Relaxed point defects in SrAu2GeSe4 (I222)

Each is one defect in a periodic cell, named by the atoms that it adds and removes. Nearby atoms may have rearranged, and its site needn't be the most stable one. Unless it was free, the lattice is the bulk crystal's, which may come from another functional.

Ge in place of one Au atom (Au11Ge7Se24Sr6, charge +1), loosely relaxed in r2SCAN+rVV10:
48
Lattice="0 7.7509 8.1754 0 -7.7509 8.1754 9.9986 -3.8755 4.0877" pbc="T T T"
Se 1.792 -1.376 2.6
Au 6.66 -1.612 4.021
Ge 3.269 -0.057 3.951
Sr 9.805 -3.935 4.433
Se 4.543 -1.579 5.281
Se 1.979 1.389 5.326
Se 7.846 -2.479 6.756
Se 1.215 5.393 6.79
Se 5.481 -5.578 6.975
Se 1.04 -2.133 6.959
Ge 3.139 -4.634 7.287
Au 9.977 -2.356 7.972
Au 3.298 -2.186 8.026
Au 3.374 2.353 8.019
Ge 6.635 -3.92 8.244
Au 9.929 -5.279 8.278
Ge 0.019 -3.831 8.32
Sr 6.867 0.021 8.439
Sr 6.942 -7.726 8.764
Se 1.653 -5.26 9.387
Se 5.196 -2.513 9.518
Se 1.398 2.428 9.453
Se 8.091 2.663 9.714
Se 8.047 -5.01 9.815
Se 4.803 1.279 10.733
Se 4.675 -6.419 10.776
Se 8.743 -1.459 10.829
Se 1.916 -1.36 10.78
Se 8.795 -9.193 10.985
Sr 3.292 3.823 11.654
Sr 3.275 -3.913 12.07
Ge 3.45 -0.105 12.118
Au 6.728 -1.621 12.194
Au 6.622 -6.461 12.289
Au 0.013 -1.355 12.294
Ge 9.991 0.007 12.251
Au 6.705 1.337 12.275
Au 0.074 1.573 12.334
Sr 9.537 -3.846 12.737
Se 4.694 -1.534 13.546
Se 2.206 1.384 13.552
Se 8.605 1.181 13.797
Se 8.509 -6.612 13.879
Se 5.478 -5.314 14.961
Se 7.99 -2.294 15.116
Au 3.304 -2.421 16.23
Ge 6.697 -3.854 16.399
Se 5.247 -2.502 17.709
